Relaxed structures from a DFT study of self-trapped holes (a peroxide at charge +2) in amorphous In-Zn oxide (In:Zn = 1:1)

They can include metastable forms and reference structures, such as a clean host or a free molecule. Learned potentials proposed many of the starting structures, and made any amorphous part.

A periodic cell (In36O90Zn36, charge +1, net moment 1 μB), relaxed in HSE06:
162
Lattice="12.8171 0 0 0 12.8171 0 0 0 12.8171" pbc="T T T"
O 12.781 1.102 0.105
Zn 6.893 7.371 0.131
O 1.235 6.057 0.229
In 1.904 2.135 0.258
In 8.007 2.346 0.261
O 11.221 6.186 0.265
O 12.758 9.101 0.414
O 4.582 10.534 0.471
O 3.986 2.5 0.623
O 9.802 3.393 0.629
O 7.391 9.178 0.79
Zn 11.256 10.268 0.864
O 0.99 11.27 0.874
In 6.461 11.569 0.903
In 5.432 4.458 1.036
Zn 12.741 7.157 1.105
In 3.137 11.918 1.207
O 6.772 5.965 1.346
Zn 2.471 4.937 1.395
O 2.776 7.927 1.366
Zn 9.545 12.757 1.553
O 1.171 3.547 1.723
In 10.002 5.105 1.722
Zn 1.365 9.347 1.742
In 4.323 9.034 1.93
O 11.26 11.971 1.942
O 6.452 2.775 2.02
O 2.222 0.766 2.08
O 8.141 11.447 2.15
In 0.216 0.222 2.188
O 5.009 12.507 2.263
In 4.602 1.765 2.446
O 9.28 6.986 2.536
O 10.495 9.45 2.524
O 4.017 4.744 2.605
In 8.358 9.242 2.575
O 2.765 10.338 2.705
O 8.888 1.324 2.917
O 0.201 7.866 2.912
Zn 7.517 6.104 3.117
O 5.804 9.566 3.175
O 8.58 4.439 3.328
O 11.428 4.981 3.303
O 12.277 1.638 3.564
Zn 7.628 2.742 3.577
In 0.263 3.697 3.558
In 11.031 7.69 3.614
In 11.284 10.932 3.824
Zn 8.198 12.557 3.826
Zn 5.227 11.366 3.901
Zn 10.41 1.541 4.111
O 0.383 11.757 4.058
Zn 1.625 7.438 4.151
O 4.128 2.056 4.345
In 4.053 5.535 4.455
O 6.181 6.459 4.49
Zn 2.06 10.756 4.525
O 1.776 5.478 4.571
O 8.308 8.947 4.59
O 3.606 7.604 4.674
Zn 5.584 8.305 4.659
O 10.041 12.358 4.69
In 9.883 4.891 4.905
O 6.795 11.991 4.926
Zn 0.156 0.641 5.208
O 3.8 11.486 5.225
Zn 3.473 0.569 5.28
O 11.26 9.433 5.26
O 7.014 2.097 5.432
O 10.49 6.775 5.361
O 10.185 2.9 5.52
O 1.435 9.078 5.49
O 0.298 3.283 5.606
Zn 7.427 10.308 5.686
Zn 5.19 2.725 5.811
O 1.787 0.617 6.078
O 4.829 4.588 6.198
O 5.783 9.426 6.195
O 8.249 4.828 6.314
In 9.501 8.398 6.311
In 1.163 4.917 6.528
In 6.661 6.07 6.531
Zn 6.953 0.284 6.57
In 3.012 8.197 6.672
O 11.808 0.595 6.85
In 8.417 2.852 6.832
In 12.617 9.377 6.849
In 10.214 12.064 6.763
Zn 4.741 11.053 6.933
O 8.903 10.452 6.982
In 11.69 2.744 7.11
O 4.304 1.511 7.169
O 8.79 0.69 7.284
O 7.899 7.574 7.41
O 2.228 6.444 7.484
O 4.964 6.913 7.473
In 2.242 1.627 7.76
O 12.296 4.823 7.828
O 11.085 8.185 7.762
O 3.692 9.689 7.898
O 6.262 11.822 7.864
O 2.279 3.769 8.027
Zn 5.663 8.704 7.965
In 3.946 5.139 8.14
O 11.637 10.976 8.069
O 10.018 3.044 8.348
O 1.1 8.831 8.36
O 0.286 2.034 8.627
O 7.174 2.49 8.586
Zn 7.853 10.947 8.643
Zn 5.281 1.917 8.747
In 11.714 6.594 8.914
O 1.986 12.674 8.987
In 12.605 12.731 8.973
In 9.078 1.409 9.322
Zn 10.77 9.573 9.262
Zn 1.837 7.172 9.422
In 2.19 10.299 9.37
In 8.172 7.403 9.476
O 4.808 3.743 9.55
In 0.697 3.808 9.635
O 8.85 9.508 9.648
O 6.811 5.828 9.679
O 9.919 6.048 9.837
O 6.155 8.611 9.779
Zn 10.09 4.142 10.002
O 8.388 12.394 9.992
O 0.474 5.89 10.129
O 3.5 6.159 10.07
O 11.028 0.675 10.239
In 6.917 3.876 10.182
Zn 5.302 6.875 10.293
O 5.084 0.92 10.41
O 3.781 10.952 10.427
Zn 3.361 -0.001 10.455
O 11.518 8.234 10.525
O 0.403 11.075 10.52
O 8.768 2.907 10.845
Zn 6.664 12.668 10.813
O 2.069 8.508 10.929
O 11.785 3.744 11.046
Zn 3.561 4.271 11.009
O 1.939 3.248 11.243
Zn 0.223 9.165 11.277
In 5.062 9.711 11.296
Zn 9.933 12.252 11.283
Zn 10.319 7.066 11.614
O 8.419 7.546 11.641
In 8.411 9.643 11.737
O 6.746 10.907 11.66
Zn 12.683 5.234 11.983
Zn 0.754 12.259 11.973
Zn 5.184 1.82 12.127
O 5.043 7.795 12.141
O 2.578 0.215 12.221
In 11.089 2.136 12.175
O 6.391 3.459 12.158
In 2.958 7.097 12.241
O 10.131 10.624 12.195
O 6.695 0.647 12.728
O 9.546 0.814 12.68
O 3.836 5.204 12.693
